Relaxed structures from a DFT study of these cases:
- an O vacancy near the interface of amorphous Al2O3 on amorphous InGa3Zn2O8
- an O vacancy with added NH near the interface of amorphous Al2O3 on amorphous InGa3Zn2O8

They can include metastable forms and reference structures, such as a clean host or a free molecule. Learned potentials proposed many of the starting structures, and made any amorphous part.

A periodic cell (Al52Ga30HIn10NO157Zn20), relaxed in r2SCAN:
271
Lattice="11 0 0 0 11 0 0 0 25.3497" pbc="T T T"
Ga 8.358 3.896 0.232
O 7.857 9.37 0.232
O 0.277 9.898 0.277
In 2.506 3.901 0.429
Zn 7.55 0.326 0.71
Zn 3.599 0.685 0.684
O 5.615 7.188 0.756
Ga 9.578 9.088 0.929
Ga 5.537 5.231 0.965
Ga 3.415 7.332 1.015
O 5.773 3.192 1.209
O 3.677 5.463 1.166
O 8.931 5.457 1.173
O 1.497 7.72 1.207
In 10.965 6.182 1.256
O 8.974 2.82 1.62
O 2.979 2.296 1.679
Zn 10.921 2.862 1.698
O 3.285 10.104 1.721
O 0.352 0.979 1.759
Zn 1.433 9.715 1.895
O 8.974 10.554 2.131
O 6.263 0.357 2.182
O 0.769 4.461 2.336
O 9.854 7.796 2.333
Ga 6.032 2.101 2.621
O 6.001 5.503 2.806
Zn 8.293 6.41 2.78
O 3.913 7.821 2.781
O 7.247 8 3.121
Ga 10.276 0.377 3.157
Zn 8.684 3.699 3.272
Ga 5.608 7.285 3.313
Ga 3.84 9.865 3.442
Ga 2.816 2.021 3.46
In 7.274 10.017 3.466
O 0.371 9.834 3.596
O 4.641 2.547 3.869
O 7.274 2.469 3.938
Zn 4.76 4.58 3.904
O 0.943 6.719 3.883
Ga 10.708 8.076 3.958
O 2.86 0.35 4.121
Ga 1.256 4.814 4.084
O 10.016 1.862 4.275
O 8.718 5.251 4.32
Zn 2.789 7.14 4.331
O 5.405 9.781 4.395
O 1.748 2.949 4.589
O 3.099 5.212 4.684
O 8.655 10.694 4.909
O 2.934 8.923 5.035
O 5.132 7.232 5.148
Zn 1.594 10.367 5.119
Ga 8.314 1.54 5.197
Ga 5.486 2.466 5.565
O 5.9 4.275 5.623
O 10.039 8.011 5.638
O 0.519 4.704 5.834
Zn 10.717 2.902 5.861
Ga 4.602 8.864 5.965
O 6.656 1.163 6.106
In 7.81 4.994 6.23
Zn 4.799 5.867 6.397
O 8.765 2.877 6.488
In 2.442 3.869 6.538
Zn 10.746 6.336 6.587
O 4.05 2.447 6.744
In 9.122 9.589 6.671
O 0.556 10.316 6.681
O 4.522 10.461 6.985
O 7.084 9.186 7.188
O 0.965 2.469 7.448
Ga 6.299 10.827 7.365
O 9.191 5.765 7.502
O 1.336 7.062 7.471
O 6.31 6.042 7.636
O 3.647 5.105 7.748
Ga 0.867 8.762 7.745
Zn 1.508 0.594 7.775
O 4.202 8.063 7.781
O 8.884 0.266 8.039
Ga 4.451 1.934 8.458
In 8.048 2.205 8.459
O 10.128 8.889 8.46
O 6.13 1.169 8.693
Zn 2.888 6.72 8.698
In 6.173 7.852 8.748
Ga 3.855 9.807 8.672
O 3.154 0.756 8.908
Ga 5.449 4.848 8.92
O 2.022 9.558 8.888
O 7.127 4 9.001
Ga 0.383 2.748 9.224
Zn 8.804 5.082 9.246
O 9.652 3.211 9.519
O 5.477 9.716 9.626
O 0.273 0.88 9.692
O 4.518 3.313 9.665
Ga 9.627 10.914 9.74
O 1.638 3.972 9.815
Ga 9.522 7.926 9.887
O 4.875 6.314 9.96
O 7.778 7.429 9.963
Zn 1.921 0.066 10.383
O 10.037 6.241 10.367
O 8.234 0.975 10.513
Zn 6.317 0.239 10.559
O 2.099 6.942 10.609
Ga 3.103 3.361 10.829
O 9.864 9.474 10.972
In 0.742 5.423 11.152
O 2.997 9.81 11.318
O 2.477 1.769 11.53
Zn 7.868 6.37 11.634
In 9.143 2.532 11.673
Ga 4.474 6.362 11.762
Ga 2.209 8.293 11.896
O 5.339 1.046 12.043
O 10.978 3.538 11.952
O 8.167 4.477 12.025
O 3.58 4.673 12.056
O 6.117 6.846 12.443
Zn 3.735 0.143 12.521
O 10.391 1.031 12.817
Ga 1.146 1.536 12.834
Ga 9.889 9.085 12.816
O 8.524 7.839 12.925
O 3.53 7.483 12.953
O 0.659 8.321 13.013
O 0.604 5.654 13.283
Ga 6.25 1.843 13.399
O 2.051 0.063 13.525
O 8.077 1.766 13.472
Ga 6.774 8.21 13.56
O 6.083 3.67 13.665
Al 0.074 4.048 13.672
Al 7.755 4.384 13.726
Zn 4.181 4.138 13.776
O 6.562 10.004 13.779
O 1.314 2.859 14.069
H 9.242 2.933 14.292
Al 0.703 7.051 14.302
O 9.748 9.953 14.431
N 9.434 3.901 14.532
Ga 9.475 0.81 14.56
O 7.497 5.783 14.778
Al 3.771 7.51 14.786
O 4.248 5.721 15.007
O 5.566 1.376 15.112
O 5.765 7.659 15.116
O 3.401 9.287 15.108
Al 2.061 10.48 15.164
O 2.127 6.79 15.251
Al 6.509 10.839 15.303
O 10.348 7.27 15.385
O 3.361 3.438 15.482
Al 5.889 5.854 15.677
Al 1.466 2.508 15.846
Al 8.76 6.548 15.834
O 8.108 0.323 15.932
O 10.572 1.861 15.899
Al 2.597 5.127 15.876
O 2.346 0.974 16.044
Al 10 8.999 15.986
O 0.913 4.281 16.111
O 8.299 8.276 16.127
O 0.723 9.672 16.051
Al 4.852 2.707 16.166
Al 9.83 3.525 16.411
O 5.88 4.16 16.47
O 5.773 9.841 16.534
Al 4.12 9.358 16.745
Al 6.624 8.264 16.772
O 9.022 5.157 16.93
O 8.138 2.83 17.007
O 4.158 7.655 17.065
O 6.781 6.418 17.185
Al 7.38 4.383 17.393
Al 8.057 1.166 17.496
O 2.735 5.316 17.622
O 2.968 10.212 17.644
O 4.415 1.966 17.666
O 1.637 2.533 17.811
Al 1.224 9.629 17.786
Al 2.784 1.04 17.924
O 10.285 9.111 18.107
O 10.385 3.451 18.215
Al 1.27 4.35 18.217
Al 2.975 6.983 18.174
O 1.506 7.959 18.229
O 6.626 0.607 18.357
O 9.46 0.795 18.505
O 0.205 5.736 18.547
O 6.943 8.563 18.496
O 0.99 0.202 18.609
Al 0.019 1.798 18.564
Al 10.859 7.432 18.947
Al 9.564 5.056 18.958
Al 7.344 6.853 18.951
O 7.594 4.793 19.099
O 9.092 6.871 19.075
Al 5.237 1.563 19.221
Al 6.472 10.075 19.424
Al 9.552 10.23 19.365
O 3.506 0.942 19.671
O 4.82 9.362 19.68
O 3.545 6.821 19.813
O 1.945 4.266 20.037
O 6.056 2.923 20.135
O 6.048 6.455 20.099
O 0.552 1.887 20.28
O 8.06 10.081 20.26
Al 1.074 0.143 20.497
Al 6.228 4.712 20.533
O 5.814 0.476 20.649
O 2.202 9.742 20.602
O 9.875 4.71 20.681
O 0.293 7.486 20.668
Al 4.994 7.839 20.665
Al 3.872 10.483 20.693
Al 3.012 5.487 20.81
O 10.538 10.3 20.791
Al 1.39 3.056 21.226
O 4.449 4.606 21.387
Al 6.658 1.838 21.493
Al 0.14 5.827 21.544
Al 1.828 8.144 21.543
O 6.343 8.582 21.643
O 1.895 6.244 21.945
O 3.682 8.21 21.913
Al 7.7 9.572 21.922
O 8.337 2.351 21.986
O 7.27 4.888 22.038
O 2.763 2.455 22.245
Al 8.958 4.222 22.152
O 1.099 0.385 22.296
O 0.5 3.987 22.401
O 4.004 10.942 22.499
Al 10.718 10.167 22.61
Al 4.204 3.402 22.666
O 9.189 9.055 22.745
O 9.867 6.038 22.772
O 7.195 0.096 22.883
O 5.704 2.477 22.852
O 0.902 8.811 23.047
Al 2.567 0.836 23.054
Al 8.525 1.36 23.474
Al 6.65 5.767 23.456
O 5.075 6.386 23.461
Al 4.285 7.907 23.509
Al 5.461 10.802 23.543
Al 9.322 7.468 23.564
O 10.028 0.481 23.889
O 9.32 3.78 23.95
Al 0.086 3.977 24.077
O 7.653 7.108 24.061
O 5.449 9.144 24.173
O 4.091 3.492 24.428
O 2.155 0.572 24.711
O 2.952 8.011 24.657
Al 5.754 2.61 24.771
O 6.688 4.576 24.834
Al 1.124 8.381 24.793
O 5.176 0.875 24.912
O 7.584 1.929 24.877
O 0.963 5.178 25.008
O 10.334 7.698 25.006
O 0.554 2.607 25.093
Al 6.647 8.192 25.085
Al 0.442 0.758 25.234

A periodic cell (Al52Ga30HIn10NO157Zn20, charge +2), relaxed in r2SCAN:
271
Lattice="11 0 0 0 11 0 0 0 25.3497" pbc="T T T"
Ga 8.364 3.904 0.247
O 7.882 9.379 0.236
O 0.291 9.9 0.289
In 2.512 3.904 0.447
Zn 7.588 0.333 0.73
Zn 3.62 0.682 0.71
O 5.592 7.184 0.703
Ga 9.597 9.088 0.945
Ga 5.54 5.22 0.971
Ga 3.445 7.337 1.013
O 5.812 3.193 1.226
O 3.685 5.463 1.181
O 8.956 5.459 1.173
O 1.526 7.722 1.206
In 10.994 6.185 1.257
O 8.987 2.822 1.626
O 3.008 2.299 1.686
Zn 10.931 2.871 1.708
O 3.313 10.095 1.734
O 0.377 0.993 1.771
Zn 1.462 9.701 1.903
O 9.001 10.556 2.147
O 6.285 0.35 2.188
O 0.81 4.462 2.325
O 9.879 7.791 2.34
Ga 6.052 2.09 2.636
O 6.025 5.512 2.797
Zn 8.319 6.407 2.786
O 3.948 7.823 2.786
O 7.264 8.008 3.064
Ga 10.309 0.38 3.164
Zn 8.693 3.684 3.285
Ga 5.638 7.286 3.323
Ga 2.84 2.021 3.463
Ga 3.88 9.869 3.453
In 7.306 10.014 3.474
O 0.399 9.834 3.6
O 4.662 2.544 3.879
Zn 4.787 4.57 3.89
O 0.977 6.72 3.866
O 7.289 2.453 3.961
Ga 10.737 8.074 3.961
O 2.897 0.354 4.13
Ga 1.29 4.826 4.078
O 10.028 1.86 4.278
O 8.736 5.243 4.324
Zn 2.812 7.15 4.322
O 5.442 9.789 4.413
O 1.774 2.963 4.586
O 3.142 5.226 4.705
O 8.668 10.688 4.942
O 2.975 8.921 5.048
Zn 1.629 10.364 5.112
Ga 8.336 1.533 5.219
O 5.202 7.244 5.157
Ga 5.503 2.461 5.58
O 5.912 4.273 5.617
O 10.085 8.008 5.646
Zn 10.726 2.921 5.837
O 0.54 4.718 5.825
Ga 4.646 8.868 5.977
O 6.689 1.184 6.164
In 7.828 4.963 6.226
Zn 4.811 5.868 6.358
O 8.796 2.873 6.506
In 2.454 3.859 6.531
Zn 10.767 6.334 6.601
In 9.153 9.584 6.689
O 0.61 10.327 6.688
O 4.064 2.44 6.759
O 4.574 10.453 7.014
O 7.129 9.166 7.241
O 0.943 2.491 7.436
Ga 6.351 10.814 7.389
O 9.21 5.748 7.514
O 1.382 7.037 7.475
O 6.316 6.051 7.611
Zn 1.525 0.643 7.74
O 3.683 5.094 7.729
Ga 0.935 8.757 7.711
O 4.255 8.048 7.768
O 8.864 0.25 8.105
O 10.194 8.827 8.394
Ga 4.464 1.895 8.465
In 8.032 2.204 8.478
O 6.128 1.124 8.743
Zn 2.94 6.752 8.673
Ga 3.893 9.774 8.682
In 6.226 7.816 8.788
O 3.145 0.725 8.883
O 7.035 3.978 8.862
Ga 5.366 4.824 8.865
O 2.071 9.476 8.92
Ga 0.291 2.792 9.182
Zn 8.612 5.167 9.236
O 9.584 3.299 9.565
O 0.242 0.925 9.693
O 4.48 3.286 9.678
O 5.494 9.638 9.687
Ga 9.587 0.012 9.828
O 1.563 3.973 9.791
Ga 9.58 7.921 9.809
O 4.836 6.291 9.922
O 7.9 7.181 9.895
Zn 1.886 0.036 10.32
O 10.212 6.357 10.546
Zn 6.327 0.196 10.588
O 8.211 1.06 10.586
O 2.282 6.96 10.734
Ga 3.019 3.307 10.761
O 9.796 9.481 10.936
In 0.903 5.406 11.281
O 2.945 9.838 11.341
O 2.452 1.721 11.494
Ga 4.159 6.381 11.646
In 9.119 2.683 11.743
Zn 8.586 6.32 11.721
O 7.959 4.518 11.848
O 3.183 4.713 11.998
Ga 2.163 8.372 12.007
O 5.367 0.919 12.089
O 10.965 3.624 12.102
O 5.958 6.546 12.446
Zn 3.697 0.16 12.525
O 10.334 1.081 12.761
Ga 1.102 1.51 12.78
Ga 9.852 9.114 12.77
Al 6.651 4.954 12.937
O 8.506 7.811 12.917
O 3.524 7.546 12.995
O 5.512 3.623 13.126
O 0.598 8.344 13.096
Ga 6.202 1.939 13.347
O 0.552 5.725 13.387
O 1.993 0.048 13.532
O 8.046 1.974 13.527
Ga 6.728 8.06 13.498
Zn 3.684 3.963 13.714
O 6.582 9.868 13.731
Al 0.241 4.076 13.876
O 1.522 2.815 13.977
O 9.71 10.029 14.336
H 8.624 4.273 14.364
Al 0.641 7.095 14.443
Ga 9.422 0.921 14.48
O 7.22 5.372 14.516
N 9.529 3.855 14.616
Al 3.759 7.49 14.795
O 4.177 5.664 14.975
O 5.588 1.405 15.065
O 5.769 7.575 15.075
O 3.356 9.274 15.136
Al 2.027 10.484 15.173
Al 6.504 10.807 15.201
O 2.116 6.842 15.323
O 3.324 3.403 15.588
Al 5.877 5.737 15.582
O 10.363 7.351 15.631
O 10.61 1.843 15.791
Al 1.58 2.521 15.81
O 0.91 4.296 15.796
O 8.099 0.31 15.863
Al 2.587 5.159 15.877
Al 9.948 9.131 15.872
O 2.37 0.955 16.074
O 0.656 9.756 16.086
Al 4.836 2.655 16.192
O 8.299 8.425 16.215
Al 9.768 3.353 16.425
O 5.82 4.119 16.511
O 5.751 9.842 16.457
Al 8.929 6.762 16.601
Al 6.569 8.258 16.706
Al 4.106 9.363 16.745
O 9.033 5.003 16.805
O 8.103 2.728 17.01
O 6.936 6.387 17.032
O 4.246 7.649 17.075
Al 7.377 4.302 17.314
Al 8.031 1.059 17.477
O 2.718 5.298 17.625
O 4.422 1.902 17.691
O 2.962 10.18 17.685
O 1.635 2.585 17.783
Al 1.206 9.62 17.821
Al 2.782 1.011 17.954
O 10.347 3.377 18.195
Al 3.04 6.97 18.164
O 1.563 7.92 18.184
O 10.392 9.105 18.273
O 6.616 0.519 18.353
Al 1.391 4.321 18.388
O 9.469 0.74 18.473
O 9.106 6.837 18.524
O 6.851 8.469 18.471
O 1.028 0.236 18.622
Al 0.021 1.77 18.588
O 0.233 5.657 18.566
Al 9.584 4.942 18.895
Al 7.289 6.767 18.871
Al 10.954 7.407 18.893
O 7.622 4.806 19.016
Al 5.251 1.516 19.245
Al 6.465 10.01 19.423
Al 9.575 10.217 19.418
O 3.502 0.923 19.713
O 4.808 9.333 19.706
O 3.577 6.776 19.811
O 6.086 2.898 20.135
O 2.006 4.232 20.109
O 6.063 6.405 20.085
O 8.061 9.979 20.239
O 0.562 1.913 20.287
Al 1.085 0.162 20.526
Al 6.214 4.672 20.57
O 9.812 4.793 20.645
O 0.226 7.47 20.637
O 2.167 9.72 20.596
O 5.845 0.445 20.653
Al 4.998 7.802 20.669
Al 3.85 10.444 20.718
Al 3.038 5.495 20.869
O 10.521 10.383 20.85
Al 1.398 3.03 21.294
O 4.467 4.592 21.417
Al 6.686 1.804 21.51
Al 0.103 5.841 21.543
Al 1.797 8.152 21.555
O 6.36 8.546 21.631
O 1.861 6.263 21.927
O 3.673 8.203 21.903
Al 7.708 9.564 21.936
O 8.363 2.358 21.981
O 7.275 4.881 22.044
Al 8.969 4.227 22.162
O 1.134 0.407 22.312
O 2.766 2.473 22.312
O 0.426 3.992 22.376
O 4.013 10.932 22.506
Al 10.721 10.198 22.65
Al 4.23 3.392 22.704
O 9.846 6.04 22.779
O 9.195 9.059 22.76
O 7.213 0.113 22.862
O 5.719 2.454 22.859
O 0.898 8.819 23.048
Al 2.595 0.834 23.094
O 5.085 6.404 23.398
Al 8.557 1.391 23.487
Al 6.663 5.774 23.463
Al 4.297 7.931 23.506
Al 5.479 10.827 23.548
Al 9.327 7.476 23.587
O 10.048 0.495 23.904
O 9.32 3.766 23.961
Al 0.086 3.977 24.086
O 7.656 7.117 24.069
O 5.484 9.155 24.145
O 4.126 3.508 24.457
O 2.174 0.558 24.74
O 2.968 8.023 24.651
Al 5.776 2.607 24.795
O 6.695 4.585 24.838
Al 1.14 8.387 24.801
O 5.18 0.881 24.92
O 7.595 1.926 24.886
O 0.979 5.181 24.991
O 10.354 7.698 25.013
O 0.577 2.61 25.092
Al 6.664 8.211 25.095
Al 0.465 0.763 25.261

A periodic cell (Al52Ga30HIn10NO157Zn20), relaxed in r2SCAN:
271
Lattice="11 0 0 0 11 0 0 0 25.3497" pbc="T T T"
O 7.88 9.373 0.248
Ga 8.364 3.944 0.274
O 0.298 9.91 0.311
In 2.513 3.894 0.445
Zn 7.584 0.333 0.725
Zn 3.625 0.669 0.69
O 5.601 7.19 0.739
Ga 5.537 5.224 0.97
Ga 3.44 7.334 1.007
Ga 9.594 9.089 0.967
O 5.791 3.187 1.217
O 3.681 5.462 1.167
O 8.953 5.492 1.206
O 1.523 7.724 1.209
In 10.994 6.191 1.266
O 8.966 2.849 1.648
O 2.998 2.281 1.677
Zn 10.905 2.869 1.728
O 3.287 10.103 1.734
O 0.361 0.993 1.798
Zn 1.442 9.69 1.937
O 8.992 10.564 2.143
O 6.266 0.339 2.168
O 0.799 4.46 2.321
O 9.88 7.799 2.368
Ga 6.037 2.08 2.624
O 6.014 5.495 2.799
Zn 8.325 6.403 2.84
O 3.933 7.819 2.773
O 7.262 7.998 3.091
Ga 10.289 0.365 3.196
Zn 8.663 3.687 3.325
Ga 5.628 7.278 3.302
Ga 2.816 2 3.455
Ga 3.849 9.857 3.454
In 7.285 10.012 3.467
O 0.378 9.816 3.632
O 7.281 2.424 3.939
O 4.642 2.522 3.867
Zn 4.788 4.554 3.905
O 0.97 6.713 3.861
Ga 10.723 8.051 4.01
O 2.856 0.336 4.138
Ga 1.271 4.814 4.079
O 10.001 1.857 4.295
Zn 2.818 7.124 4.313
O 8.702 5.233 4.385
O 5.421 9.768 4.388
O 1.748 2.948 4.567
O 3.118 5.199 4.676
O 8.679 10.659 4.912
O 2.959 8.9 5.035
O 5.16 7.211 5.127
Ga 8.304 1.5 5.224
Zn 1.618 10.33 5.155
Ga 5.469 2.429 5.574
O 5.908 4.23 5.623
O 10.05 7.94 5.692
O 0.512 4.704 5.82
Zn 10.667 2.926 5.854
Ga 4.645 8.839 5.96
O 6.635 1.112 6.079
In 7.809 4.952 6.32
Zn 4.801 5.833 6.353
O 8.735 2.839 6.518
In 2.421 3.823 6.518
O 4.026 2.408 6.743
Zn 10.697 6.251 6.711
In 9.11 9.533 6.687
O 0.541 10.247 6.695
O 4.538 10.431 6.982
O 7.059 9.13 7.151
O 0.908 2.453 7.402
Ga 6.323 10.797 7.366
O 6.283 5.996 7.623
O 1.294 6.993 7.574
Zn 1.443 0.583 7.747
O 3.642 5.055 7.704
O 9.197 5.609 7.665
O 4.222 8.021 7.739
Ga 0.828 8.708 7.791
O 8.793 0.222 7.998
Ga 4.407 1.872 8.459
In 8.003 2.206 8.504
O 10.099 8.857 8.521
Ga 3.853 9.755 8.642
O 6.084 1.129 8.681
Zn 2.923 6.71 8.657
In 6.196 7.798 8.744
O 3.096 0.693 8.865
Ga 5.331 4.793 8.872
O 2.039 9.45 8.901
O 6.988 3.947 9.016
Ga 0.271 2.745 9.152
Zn 8.464 5.252 9.477
O 0.212 0.848 9.579
O 9.585 3.246 9.583
O 5.463 9.633 9.629
O 4.415 3.258 9.675
Ga 9.556 10.911 9.715
O 1.549 3.922 9.756
O 4.735 6.265 9.894
O 7.82 7.2 9.851
Ga 9.473 7.902 9.979
Zn 1.836 0.002 10.313
O 8.182 0.993 10.437
Zn 6.313 0.178 10.541
O 10.191 6.372 10.696
Ga 2.977 3.262 10.785
O 2.223 6.922 10.787
O 9.748 9.501 10.996
In 0.892 5.328 11.254
O 2.87 9.783 11.325
O 2.357 1.688 11.484
Ga 4.129 6.392 11.635
In 9.117 2.635 11.661
O 8.147 4.606 11.812
O 5.19 0.933 11.918
O 3.103 4.697 12.022
Ga 2.105 8.34 12.05
O 0.016 3.594 12.126
O 5.937 6.577 12.384
Zn 3.61 0.115 12.493
Zn 9.253 6.092 12.478
O 10.281 1.014 12.605
Ga 1.032 1.48 12.794
Al 6.75 5.026 12.8
Ga 9.835 9.246 12.84
O 5.558 3.716 12.937
O 3.526 7.553 12.991
O 8.576 7.84 13.002
O 7.823 1.734 13.124
Ga 6.046 1.957 13.145
O 0.547 8.297 13.126
Ga 6.747 8.066 13.411
O 1.94 0.004 13.518
O 10.988 5.686 13.506
O 6.566 9.882 13.627
Zn 3.824 4.104 13.718
Al 0.118 3.934 13.969
O 1.378 2.673 14.103
Ga 9.217 1.161 14.308
H 8.711 3.592 14.42
O 7.309 5.409 14.395
O 9.743 10.194 14.391
Al 0.552 7.05 14.462
N 9.58 3.112 14.653
Al 3.768 7.491 14.798
O 5.526 1.454 14.913
O 4.248 5.695 14.985
O 5.835 7.605 15.03
O 3.358 9.278 15.11
Al 6.483 10.874 15.072
O 2.103 6.745 15.163
Al 2.068 10.531 15.176
O 3.364 3.441 15.521
Al 5.989 5.765 15.494
O 10.417 7.438 15.725
O 8.023 0.486 15.763
O 0.92 4.315 15.798
Al 1.605 2.503 15.926
Al 2.593 5.138 15.875
Al 10.012 9.232 15.898
O 2.525 0.974 16.075
Al 4.88 2.684 16.125
O 0.728 9.805 16.103
O 8.363 8.515 16.225
O 5.94 4.123 16.402
O 5.778 9.889 16.357
O 10.928 1.847 16.481
Al 9.904 3.353 16.506
Al 8.973 6.811 16.62
Al 6.636 8.325 16.623
Al 4.145 9.391 16.697
O 9.109 5.026 16.769
O 7.01 6.429 16.964
O 4.213 7.661 16.991
O 8.22 2.767 17.168
Al 7.462 4.328 17.287
Al 8.074 1.073 17.451
O 2.713 5.34 17.616
O 4.562 1.944 17.65
O 3.064 10.208 17.705
O 1.88 2.67 17.848
Al 1.292 9.675 17.82
Al 2.902 1.065 17.956
Al 3.068 6.993 18.157
O 1.62 7.981 18.193
O 6.665 0.501 18.326
O 10.516 3.519 18.298
O 10.443 9.158 18.268
Al 0.093 1.771 18.362
Al 1.37 4.345 18.417
O 6.815 8.496 18.405
O 9.474 0.725 18.478
O 9.119 6.903 18.521
O 1.117 0.263 18.612
O 0.28 5.772 18.593
Al 7.295 6.809 18.83
Al 9.634 5.031 18.892
Al -0.001 7.494 18.89
O 7.636 4.881 18.989
Al 5.356 1.547 19.218
Al 6.499 10.028 19.403
Al 9.585 10.234 19.416
O 3.63 0.967 19.687
O 3.605 6.808 19.809
O 4.854 9.37 19.752
O 6.146 2.956 20.12
O 1.976 4.298 20.149
O 6.095 6.462 20.081
O 0.578 1.939 20.197
O 8.081 9.894 20.228
Al 1.061 0.22 20.495
O 5.967 0.5 20.648
Al 6.264 4.728 20.552
O 9.809 4.899 20.647
O 0.251 7.562 20.644
O 2.182 9.788 20.61
Al 5.027 7.839 20.702
Al 3.861 10.489 20.698
Al 3.045 5.533 20.873
O 10.52 10.411 20.854
Al 1.352 3.043 21.265
O 4.487 4.626 21.401
Al 6.727 1.884 21.496
Al 0.105 5.926 21.514
Al 1.814 8.207 21.564
O 6.354 8.542 21.72
O 1.857 6.298 21.933
O 3.672 8.22 21.916
Al 7.713 9.552 21.939
O 8.398 2.377 22.019
O 7.313 4.906 22.046
Al 9.038 4.267 22.183
O 1.122 0.468 22.294
O 2.752 2.518 22.293
O 0.332 3.945 22.373
O 4.03 10.977 22.483
Al 10.732 10.229 22.645
Al 4.233 3.418 22.68
O 5.736 2.494 22.846
O 9.888 6.09 22.79
O 9.212 9.074 22.768
O 7.238 0.087 22.901
Al 2.594 0.872 23.071
O 0.918 8.869 23.063
O 5.09 6.402 23.426
Al 8.545 1.358 23.496
Al 6.67 5.781 23.464
Al 4.306 7.929 23.512
Al 5.49 10.82 23.536
Al 9.328 7.5 23.605
O 10.056 0.498 23.921
O 9.316 3.849 24.007
Al 0.083 3.978 24.099
O 7.663 7.119 24.088
O 5.457 9.168 24.19
O 4.12 3.507 24.44
O 2.171 0.572 24.719
O 2.965 8.02 24.651
Al 5.779 2.616 24.782
O 6.694 4.593 24.848
Al 1.143 8.408 24.811
O 5.178 0.892 24.896
O 7.6 1.927 24.889
O 0.988 5.181 24.992
O 10.358 7.717 25.03
O 0.565 2.611 25.113
Al 6.655 8.21 25.105
Al 0.469 0.766 25.278
